Relaxed surfaces of TeBe4O7 (F-43m)

Miller indices refer to the conventional cell with roughly a = 7.6 Å. A slab's termination, or an adsorbate's site, needn't be the most stable one. Unless it was free, the lattice is the bulk crystal's, which may come from another functional.

A (110) slab (16 Be, 28 O and 4 Te atoms), relaxed in r2SCAN:
48
Lattice="5.3612 0 0 0 7.5819 0 0 0 25.0182" pbc="T T F"
O 1.345 7.515 7.089
O 4.016 7.515 7.089
Be 2.681 6.924 7.393
Te 0 0.095 8.346
O 0 5.589 8.446
O 0 1.933 8.474
O 2.681 5.666 8.492
Be 1.322 4.944 8.815
Be 4.039 4.944 8.815
Be 0 2.759 9.778
O 1.331 3.769 9.817
O 4.03 3.769 9.817
Be 2.681 6.665 9.85
O 1.337 7.525 9.835
O 4.025 7.525 9.835
Be 1.302 0.914 11.121
Be 4.059 0.914 11.121
O 2.681 1.83 11.147
O 0 1.868 11.157
Te 2.681 3.737 11.206
O 2.681 5.666 11.173
Be 0 2.784 12.477
O 1.318 3.753 12.54
O 4.043 3.753 12.54
Be 2.681 6.575 12.541
O 1.362 7.544 12.478
O 3.999 7.544 12.478
O 0 1.875 13.845
Te 0 7.528 13.812
Be 1.378 4.705 13.898
Be 3.983 4.705 13.898
O 0 5.621 13.871
O 2.681 5.659 13.861
Be 0 2.874 15.169
O 1.344 3.734 15.183
O 4.017 3.734 15.183
Be 2.681 6.55 15.24
O 1.35 7.56 15.202
O 4.012 7.56 15.202
Be 1.359 1.153 16.203
Be 4.003 1.153 16.203
O 0 1.875 16.526
O 2.681 5.724 16.544
O 2.681 1.798 16.572
Te 2.681 3.886 16.673
Be 0 3.133 17.625
O 1.336 3.724 17.929
O 4.026 3.724 17.929

A (110) slab (16 Be, 28 O and 4 Te atoms), relaxed in r2SCAN with the first 24 atoms held:
48
Lattice="5.3612 0 0 0 7.5819 0 0 0 23.6638" pbc="T T F"
O 1.322 3.791 9.814
O 4.039 3.791 9.814
Be 2.681 6.619 9.811
O 1.358 0 9.85
O 4.003 0 9.85
Be 0 2.828 9.854
Be 1.319 0.963 11.173
Be 4.043 0.963 11.173
O 0 1.895 11.173
O 2.681 1.87 11.173
Te 2.681 3.791 11.173
O 2.681 5.712 11.173
O 1.358 0 12.495
O 4.003 0 12.495
Be 0 2.828 12.491
O 1.322 3.791 12.531
O 4.039 3.791 12.531
Be 2.681 6.619 12.535
Te 0 0 13.853
O 0 1.921 13.853
Be 1.362 4.754 13.853
Be 3.999 4.754 13.853
O 0 5.661 13.853
O 2.681 5.686 13.853
O 0.776 4.01 7.09
O 4.586 4.01 7.09
O 1.33 0.016 7.153
O 4.032 0.016 7.153
Be 0 2.703 7.283
Be 2.681 6.959 7.403
O 2.681 5.664 8.417
O 0 1.897 8.532
Be 1.296 4.807 8.517
Be 4.066 4.807 8.517
Te 0 7.555 8.47
O 0 5.684 8.704
O 1.323 3.788 15.216
O 4.038 3.788 15.216
Be 2.681 6.631 15.207
O 1.35 7.571 15.205
O 4.011 7.571 15.205
Be 0 2.831 15.279
Be 1.343 1.113 16.304
Be 4.018 1.113 16.304
O 0 1.832 16.501
O 2.681 5.815 16.537
Te 2.681 3.953 16.576
O 2.681 1.643 16.735
